Relaxed crystal structures

VC (Fm-3m), no spin, relaxed in r2SCAN:
{"group": "Fm-3m", "cell": {"a": 4.144}, "sites": [["V", "4a", 0, 0, 0], ["C", "4b", 0.5, 0.5, 0.5]]}

Ti3VC4 (Cmmm), relaxed in PBEsol:
{"group": "Cmmm", "cell": {"a": 6.012, "b": 8.482, "c": 3.001}, "sites": [["Ti", "2a", 0, 0, 0], ["Ti", "4f", 0.25, 0.25, 0.5], ["V", "2b", 0.5, 0, 0], ["C", "4h", 0.2564, 0, 0.5], ["C", "4i", 0, 0.2534, 0]]}

HfTi5C3 (C2/m), relaxed in r2SCAN:
{"group": "C2/m", "cell": {"a": 10.685, "b": 6.195, "c": 15.11, "beta": 90.02}, "sites": [["Ti", "4i", 0.001, 0, 0.2434], ["Ti", "4i", 0.6673, 0, 0.5756], ["Hf", "4i", 0.3341, 0, 0.9181], ["Ti", "4i", 0.1554, 0, 0.0877], ["Hf", "4i", 0.8368, 0, 0.416], ["Ti", "4i", 0.4914, 0, 0.7523], ["Ti", "8j", 0.9219, 0.2323, 0.0874], ["Ti", "8j", 0.5902, 0.2321, 0.4182], ["Ti", "8j", 0.2555, 0.2352, 0.7532], ["C", "2a", 0, 0, 0], ["C", "4i", 0.6653, 0, 0.3314], ["C", "4i", 0.8348, 0, 0.1684], ["C", "2d", 0, 0.5, 0.5], ["C", "8j", 0.0818, 0.248, 0.1685], ["C", "4f", 0.25, 0.25, 0.5]]}

Ti3NbC4 (Cmmm), no spin, relaxed in r2SCAN:
{"group": "Cmmm", "cell": {"a": 6.178, "b": 8.731, "c": 3.093}, "sites": [["Ti", "2a", 0, 0, 0], ["Ti", "4f", 0.25, 0.25, 0.5], ["Nb", "2b", 0.5, 0, 0], ["C", "4h", 0.2463, 0, 0.5], ["C", "4i", 0, 0.2484, 0]]}
